Relaxed structures from a DFT study of a C dangling bond (backed by three C, a C on a Si site of the top layer) near the interface of SiO2 on the polar faces of 4H-SiC (model 4)

They can include metastable forms and reference structures, such as a clean host or a free molecule. Learned potentials proposed many of the starting structures, and made any amorphous part.

A reaction's end (C92H10O62Si118), relaxed in HSE06:
282
Lattice="11.0972 0 0 -0.4268 11.089 0 -0.2095 -0.4619 25.8273" pbc="T T T"
C 10.215 9.21 0.565
C 1.645 0.39 0.73
C 9.738 1.121 0.732
C 6.71 1.916 0.701
C 0.762 3.328 0.726
C 8.884 4.12 0.662
C 7.175 9.96 0.68
C 3.77 2.571 0.846
C 5.922 4.712 0.82
C 2.945 5.531 0.794
C -0.041 6.279 0.777
C 8.046 7.028 0.808
C 5.07 7.734 0.842
C 2.186 8.561 0.774
C 4.181 10.662 0.762
Si 6.317 0.149 1.268
Si 8.45 2.371 1.31
Si 1.682 6.788 1.322
Si 9.77 7.518 1.324
Si 0.805 9.742 1.324
Si 8.919 10.455 1.265
Si 3.349 0.838 1.393
Si 0.35 1.606 1.359
Si 2.479 3.814 1.371
Si 10.594 4.568 1.355
Si 7.626 5.302 1.391
Si 4.646 6.002 1.377
Si 6.771 8.238 1.395
Si 5.445 3.054 1.532
Si 3.842 8.968 1.532
C 6.351 0.126 3.203
C 0.364 1.596 3.245
C 8.471 2.347 3.221
C 10.603 4.556 3.246
C 1.664 6.789 3.232
C 9.765 7.522 3.228
C 0.795 9.722 3.225
C 8.912 10.458 3.188
C 3.355 0.843 3.278
C 2.49 3.81 3.267
C 7.625 5.291 3.276
C 4.657 6.014 3.276
C 6.777 8.255 3.276
C 5.478 3.057 3.363
C 3.81 8.983 3.363
Si 9.75 1.101 3.846
Si 1.642 0.359 3.873
Si 6.781 1.83 3.893
Si 3.759 2.57 3.919
Si 0.783 3.322 3.876
Si 8.904 4.059 3.881
Si 5.926 4.795 3.921
Si 2.933 5.54 3.872
Si -0.052 6.289 3.855
Si 8.063 7.022 3.88
Si 5.087 7.739 3.922
Si 2.076 8.496 3.892
Si 10.184 9.237 3.856
Si 7.203 9.984 3.854
Si 4.231 10.724 3.902
C 9.751 1.1 5.744
C -0.058 6.281 5.746
C 10.182 9.24 5.747
C 1.645 0.362 5.759
C 6.78 1.834 5.779
C 3.775 2.574 5.789
C 0.785 3.317 5.759
C 8.905 4.052 5.766
C 5.926 4.796 5.792
C 2.93 5.539 5.756
C 8.055 7.017 5.766
C 5.075 7.751 5.792
C 2.071 8.499 5.771
C 7.2 9.982 5.751
C 4.224 10.721 5.781
Si 8.055 0.606 6.406
Si 5.071 1.348 6.416
Si 2.065 2.091 6.396
Si 10.181 2.82 6.398
Si 7.205 3.56 6.412
Si 4.21 4.304 6.393
Si 1.219 5.044 6.376
Si 9.334 5.78 6.387
Si 6.348 6.52 6.412
Si 3.358 7.262 6.394
Si 0.362 8.006 6.387
Si 8.476 8.747 6.385
Si 5.5 9.484 6.408
Si 2.508 10.226 6.394
Si 10.606 10.964 6.383
C -0.062 -0.118 8.275
C 8.051 0.607 8.301
C 5.071 1.343 8.307
C 2.069 2.1 8.279
C 10.181 2.818 8.3
C 7.206 3.56 8.307
C 4.214 4.298 8.271
C 1.22 5.042 8.259
C 9.327 5.777 8.276
C 6.334 6.519 8.293
C 3.357 7.26 8.277
C 0.361 8.006 8.278
C 8.47 8.745 8.277
C 5.497 9.484 8.306
C 2.509 10.226 8.282
Si 1.652 0.378 8.888
Si 9.75 1.093 8.936
Si 6.776 1.838 8.94
Si 3.784 2.578 8.895
Si 0.789 3.331 8.912
Si 8.915 4.057 8.932
Si 5.914 4.788 8.909
Si 2.932 5.524 8.877
Si -0.059 6.267 8.882
Si 8.04 7.012 8.888
Si 5.058 7.759 8.917
Si 2.079 8.496 8.888
Si 10.176 9.249 8.889
Si 7.205 9.976 8.935
Si 4.211 10.707 8.938
C 2.935 5.508 10.741
C 1.657 0.389 10.755
C 9.741 1.089 10.84
C 6.775 1.84 10.835
C 3.787 2.571 10.764
C 0.788 3.338 10.807
C 8.919 4.062 10.835
C 5.906 4.781 10.791
C -0.055 6.265 10.752
C 8.032 7.01 10.755
C 5.053 7.761 10.81
C 2.079 8.49 10.762
C 10.179 9.254 10.764
C 7.205 9.979 10.836
C 4.208 10.701 10.844
Si 1.664 6.744 11.345
Si 9.758 7.509 11.316
Si 0.806 9.75 11.343
Si 3.36 0.876 11.43
Si 0.361 1.604 11.4
Si 5.465 3.055 11.439
Si 2.52 3.783 11.408
Si 7.609 5.285 11.409
Si 4.621 6.022 11.389
Si 6.772 8.25 11.424
Si 6.348 0.117 11.478
Si 8.478 2.343 11.483
Si 10.624 4.58 11.49
Si 3.756 8.971 11.476
Si 8.91 10.442 11.512
C 9.751 7.506 13.13
C 1.701 6.687 13.185
C 0.846 9.795 13.179
C 0.342 1.608 13.253
C 2.637 3.657 13.307
C 7.569 5.272 13.29
C 4.6 6.025 13.258
C 6.778 8.243 13.313
C 6.345 0.12 13.377
C 3.395 1.031 13.351
C 8.457 2.359 13.403
C 5.302 3.007 13.354
C 3.73 8.969 13.444
C 10.654 4.605 13.492
C 8.919 10.409 13.534
Si 1.651 0.411 13.85
C 3.773 2.573 13.768
Si 8.101 7.013 13.808
Si 0.862 3.275 13.949
Si 5.814 4.771 13.882
Si 2.934 5.451 13.867
Si 0.003 6.477 13.919
Si 5.087 7.705 13.917
Si 1.899 8.421 13.908
Si 10.352 9.101 13.921
Si 9.769 1.107 13.982
Si 6.725 1.863 14.004
Si 8.867 4.114 14.012
Si 4.184 10.748 13.96
Si 7.134 9.936 14.057
H 3.756 2.59 14.858
C 0.383 8.012 15.128
O 8.442 6.981 15.417
O 1.421 0.393 15.487
O 5.656 4.899 15.509
O 2.815 5.415 15.5
O 5.368 7.502 15.53
O 10.019 1.225 15.614
O 6.912 1.934 15.634
O 0.887 2.99 15.589
O 8.618 4.358 15.636
O 4.24 10.639 15.601
O 6.759 9.866 15.686
Si 0.436 1.519 16.152
H 0.387 8.073 16.209
Si 8.462 5.753 16.477
Si 5.611 6.206 16.486
Si 5.442 10.21 16.607
H 3.413 1.16 16.812
H 3.156 1.83 16.998
Si 2.903 5.493 17.108
Si 6.728 1.855 17.235
O 7.045 6.027 17.273
O 9.783 5.759 17.395
O 4.306 6.272 17.449
O 1.448 6.092 17.522
O 6.215 0.372 17.555
O 5.574 2.909 17.614
O 0.526 1.447 17.739
O 4.865 9.203 17.762
O 3.217 4.122 17.911
O 8.024 1.99 18.213
Si -0.018 6.219 18.224
O -0.333 7.777 18.56
Si 4.496 3.46 18.673
O 10.505 10.391 19.146
Si 0.239 0.884 19.218
Si 4.577 9.629 19.313
O 3.938 -0.251 19.468
O 3.793 2.311 19.516
O 0.049 5.258 19.545
Si -0.016 8.959 19.615
O 5.401 4.351 19.7
O 10.118 1.777 19.818
Si 8.498 1.959 19.778
O 1.582 9.018 19.766
O 5.956 10 20.01
O 1.601 0.973 20.088
Si 3.218 0.993 20.193
O 2.25 6.478 20.234
O 4.022 8.377 20.186
O 7.916 3.369 20.373
Si 2.527 8.029 20.625
O 7.956 0.757 20.736
Si 1.081 5.468 20.755
Si 6.449 3.898 20.861
O 8.246 9.274 20.95
O 10.567 8.492 21.077
Si 7.06 10.344 21.095
O 1.795 4.167 21.405
O 5.81 2.611 21.596
O 8.582 6.756 21.746
O 3.646 1.099 21.764
Si 9.155 8.266 21.806
O 6.568 5.139 21.884
O 0.388 6.19 22.026
O 2.146 8.211 22.204
Si 4.575 2.182 22.519
O 6.541 10.066 22.61
Si 7.497 6.11 22.765
O 3.788 3.533 22.935
Si 2.435 4.374 22.898
Si 1.383 7.027 23.023
O 2.595 5.951 23.304
O 6.638 7.379 23.387
O 9.2 8.576 23.409
Si 6.243 8.944 23.746
O 5.202 1.573 23.892
O 8.237 5.18 23.91
O 4.639 9.031 23.975
O 0.98 1.425 24.133
O 7.656 2.556 24.072
O 10.122 3.264 24.114
O 1.482 3.908 24.088
O -0.011 10.059 24.095
O 2.971 -0.345 24.17
O 0.335 7.47 24.175
Si 10.381 8.681 24.524
Si 8.653 3.737 24.598
Si 1.474 0.004 24.703
Si 0.472 2.845 24.706
Si 6.27 2.287 24.877
Si 3.465 9.623 24.901
O 7.032 9.455 25.068
O 5.747 3.841 25.247
O 2.451 8.333 25.232
H 9.537 0.673 25.461
H 2.767 5.077 25.532
H -0.251 5.805 25.51
H 7.798 6.559 25.545
H 3.63 2.119 25.582
H 4.799 7.282 25.578
